Relaxed surfaces of BaNi2P4 (Cccm)

Miller indices refer to the conventional cell with roughly a = 5.3 Å, b = 9.8 Å, c = 18.7 Å. A slab's termination, or an adsorbate's site, needn't be the most stable one. Unless it was free, the lattice is the bulk crystal's, which may come from another functional.

A (001) slab with Ba2P4 beyond the crystal's formula (Ba10Ni16P36), relaxed in r2SCAN:
62
Lattice="5.3499 0 0 0 9.7768 0 0 0 36.6963" pbc="T T F"
P 3.03 1.972 7.951
P 4.995 2.916 7.951
Ba 2.584 4.961 9.025
Ba 0.091 9.704 9.025
P 2.38 1.923 10.059
P 0.295 2.966 10.059
P 4.904 6.747 10.281
P 3.121 7.918 10.281
Ni 2.706 0.077 11.326
Ni 5.319 4.811 11.326
Ni 4.012 2.444 11.434
Ni 1.337 7.333 11.434
P 1.703 5.434 12.52
P 0.972 9.232 12.52
P 4.395 0.597 12.575
P 3.63 4.291 12.575
Ba 4.012 7.333 13.626
Ba 1.337 2.444 13.74
P 4.386 0.561 14.812
P 3.639 4.327 14.812
P 1.697 5.471 14.798
P 0.978 9.194 14.798
Ni 4.012 2.444 15.935
Ni 1.337 7.333 15.924
Ni 0 4.895 16.055
Ni 2.675 9.77 16.055
P 2.351 1.869 17.258
P 0.324 3.019 17.258
P 5.028 6.766 17.252
P 2.997 7.899 17.252
Ba 5.348 0 18.348
Ba 2.677 4.888 18.348
P 2.997 1.878 19.445
P 5.028 3.011 19.445
P 0.324 6.758 19.438
P 2.351 7.908 19.438
Ni 2.675 0.007 20.642
Ni 0 4.882 20.642
Ni 1.337 2.444 20.772
Ni 4.012 7.333 20.761
P 0.978 0.583 21.899
P 1.697 4.306 21.899
P 3.639 5.45 21.884
P 4.386 9.215 21.884
Ba 1.337 7.333 22.957
Ba 4.012 2.444 23.07
P 3.63 5.486 24.121
P 4.395 9.18 24.121
P 0.972 0.545 24.177
P 1.703 4.343 24.177
Ni 1.337 2.444 25.262
Ni 4.012 7.333 25.262
Ni 5.319 4.966 25.37
Ni 2.706 9.7 25.37
P 3.121 1.859 26.415
P 4.904 3.03 26.415
P 0.295 6.811 26.637
P 2.38 7.854 26.637
Ba 0.091 0.073 27.671
Ba 2.584 4.816 27.671
P 4.995 6.861 28.745
P 3.03 7.805 28.745

A (001) slab with Ba2P6 beyond the crystal's formula (Ba10Ni16P38), relaxed in r2SCAN:
64
Lattice="5.3499 0 0 0 9.7768 0 0 0 41.6182" pbc="T T F"
P 3.986 7.292 9.183
P 0.12 6.479 10.459
P 2.55 8.201 10.46
Ba 5.262 0.079 11.464
Ba 2.749 4.805 11.471
P 4.985 6.76 12.558
P 3.027 7.903 12.559
P 2.224 1.868 12.743
P 0.439 3.013 12.743
Ni 0.008 4.942 13.808
Ni 1.331 7.331 13.848
Ni 2.65 9.716 13.809
Ni 4.006 2.446 13.89
P 4.373 0.556 14.992
P 3.634 4.331 14.993
P 1.724 5.489 15.022
P 0.934 9.174 15.023
Ba 1.33 2.442 16.09
Ba 4.003 7.332 16.21
P 4.366 0.584 17.263
P 3.64 4.303 17.264
P 1.701 5.453 17.267
P 0.956 9.211 17.267
Ni 4.003 2.443 18.391
Ni 1.327 7.331 18.391
Ni 2.662 0.004 18.513
Ni 5.344 4.886 18.513
P 2.34 1.875 19.715
P 0.315 3.013 19.715
P 5.02 6.757 19.72
P 2.984 7.908 19.72
Ba 5.339 0 20.809
Ba 2.666 4.888 20.809
P 2.984 1.868 21.899
P 5.02 3.02 21.898
P 0.315 6.763 21.903
P 2.34 7.902 21.903
Ni 5.344 4.891 23.105
Ni 2.662 9.773 23.105
Ni 1.327 2.445 23.227
Ni 4.003 7.334 23.227
P 0.956 0.566 24.351
P 1.701 4.324 24.352
P 3.64 5.474 24.355
P 4.366 9.193 24.355
Ba 4.003 2.445 25.408
Ba 1.33 7.334 25.529
P 0.934 0.603 26.596
P 1.724 4.288 26.597
P 3.634 5.445 26.626
P 4.373 9.221 26.626
Ni 4.006 7.331 27.728
Ni 2.65 0.061 27.809
Ni 1.331 2.446 27.77
Ni 0.008 4.835 27.81
P 0.439 6.764 28.875
P 2.224 7.909 28.875
P 3.027 1.873 29.06
P 4.985 3.017 29.06
Ba 2.749 4.971 30.148
Ba 5.262 9.698 30.154
P 2.55 1.576 31.159
P 0.12 3.298 31.159
P 3.986 2.485 32.435

A (001) slab with Ba beyond the crystal's formula (Ba5Ni8P16), relaxed in r2SCAN:
29
Lattice="5.3499 0 0 2.675 4.8884 0 0 0 34.5078" pbc="T T F"
Ba 0 0 8.207
P 2.265 1.894 9.117
P 5.76 2.994 9.117
Ni 2.675 0 10.27
Ni 4.012 2.444 10.352
P 4.391 0.576 11.459
P 3.634 4.312 11.459
Ba 1.337 2.444 12.56
P 4.382 0.573 13.724
P 3.643 4.315 13.724
Ni 4.012 2.444 14.839
Ni 2.675 0 14.96
P 2.353 1.87 16.164
P 5.672 3.019 16.164
Ba 0 0 17.254
P 2.997 1.87 18.344
P 5.028 3.019 18.344
Ni 2.675 0 19.547
Ni 1.337 2.444 19.669
P 0.968 0.573 20.784
P 7.057 4.315 20.784
Ba 4.012 2.444 21.948
P 0.959 0.576 23.049
P 7.066 4.312 23.049
Ni 2.675 0 24.238
Ni 1.337 2.444 24.156
P 3.085 1.894 25.391
P 4.94 2.994 25.391
Ba 0 0 26.3

A (001) slab with Ba2P8 beyond the crystal's formula (Ba14Ni24P56), relaxed in r2SCAN:
94
Lattice="5.5724 0 0 -0.4361 9.3864 0 0 0 50.9722" pbc="T T F"
P 5.264 4.45 9.158
P 5.176 6.23 10.359
P 3.04 1.659 10.518
P 4.986 2.835 10.547
Ba 2.44 4.824 11.16
Ba -0.354 9.233 11.286
P 5.252 5.809 12.51
P 2.806 1.128 12.632
P 5.353 3.554 12.613
P 2.431 8.289 12.591
Ni 1.278 2.36 13.785
Ni 1.043 7.035 13.825
Ni 3.87 7.03 13.784
Ni 4.095 2.362 13.943
P -0.018 1.113 15.017
P 2.605 3.568 15.032
P 2.508 5.812 14.985
P -0.381 8.252 15.005
Ba 2.367 9.362 16.105
Ba 5.347 4.71 16.168
P -0.025 1.118 17.259
P 2.602 3.574 17.272
P 2.526 5.831 17.255
P 5.182 8.255 17.255
Ni 4.077 2.344 18.391
Ni 1.066 7.041 18.395
Ni 1.284 2.346 18.521
Ni 3.86 7.039 18.513
P 2.781 1.161 19.717
P 5.367 3.526 19.722
P -0.229 5.853 19.716
P 2.37 8.222 19.718
Ba 2.571 4.695 20.812
Ba -0.431 9.385 20.812
P 3.086 1.729 21.904
P 5.059 2.964 21.908
P 0.081 6.421 21.904
P 2.056 7.658 21.904
Ni 1.288 2.345 23.104
Ni 3.854 7.038 23.104
Ni 2.786 0.002 23.232
Ni 5.354 4.694 23.233
P 0.97 0.578 24.364
P 1.599 4.116 24.362
P 3.539 5.272 24.364
P 4.167 8.808 24.363
Ba 4.07 2.346 25.487
Ba 1.066 7.04 25.485
P 0.97 0.579 26.609
P 1.598 4.115 26.608
P 3.537 5.271 26.61
P 4.166 8.808 26.608
Ni -0.217 4.692 27.739
Ni 2.35 9.384 27.74
Ni 1.282 2.349 27.868
Ni 3.848 7.041 27.868
P 3.081 1.728 29.068
P 5.056 2.966 29.068
P 0.078 6.423 29.064
P 2.05 7.657 29.068
Ba 5.567 0.001 30.161
Ba 2.565 4.691 30.161
P 2.766 1.165 31.254
P 5.365 3.533 31.257
P -0.231 5.86 31.251
P 2.356 8.226 31.255
Ni 1.277 2.348 32.459
Ni 3.852 7.041 32.451
Ni 4.07 2.345 32.577
Ni 1.059 7.043 32.581
P -0.046 1.131 33.717
P 2.61 3.555 33.717
P 2.534 5.813 33.701
P 5.162 8.268 33.713
Ba -0.211 4.677 34.804
Ba 2.769 0.024 34.867
P 2.531 5.819 35.94
P 5.517 1.135 35.967
P 2.628 3.575 35.987
P 5.154 8.273 35.955
Ni 1.041 7.024 37.029
Ni 4.093 2.351 37.147
Ni 1.266 2.357 37.188
Ni 3.858 7.026 37.187
P 2.33 8.259 38.34
P 2.705 1.097 38.381
P -0.216 5.832 38.36
P -0.116 3.578 38.462
Ba 5.49 0.154 39.687
Ba 2.696 4.563 39.812
P 0.15 6.551 40.425
P 2.096 7.727 40.454
P -0.04 3.157 40.613
P -0.128 4.936 41.814

A (001) slab with BaP4 beyond the crystal's formula (Ba5Ni8P20), relaxed in r2SCAN:
33
Lattice="5.3499 0 0 2.675 4.8884 0 0 0 36.6963" pbc="T T F"
P 3.039 1.968 7.946
P 4.986 2.92 7.946
Ba 0 0 8.967
P 2.396 1.886 10.067
P 5.629 3.002 10.067
Ni 2.675 0 11.285
Ni 4.012 2.444 11.442
P 4.377 0.572 12.552
P 3.648 4.316 12.552
Ba 1.337 2.444 13.681
P 4.379 0.568 14.803
P 3.646 4.32 14.803
Ni 4.012 2.444 15.929
Ni 2.675 0 16.06
P 2.352 1.874 17.256
P 5.673 3.014 17.256
Ba 0 0 18.348
P 2.998 1.874 19.44
P 5.027 3.014 19.44
Ni 2.675 0 20.637
Ni 1.337 2.444 20.768
P 0.971 0.568 21.893
P 7.054 4.32 21.893
Ba 4.012 2.444 23.015
P 0.973 0.572 24.144
P 7.052 4.316 24.144
Ni 1.337 2.444 25.254
Ni 2.675 0 25.411
P 2.954 1.886 26.629
P 5.071 3.002 26.629
Ba 0 0 27.729
P 2.311 1.968 28.75
P 5.714 2.92 28.75
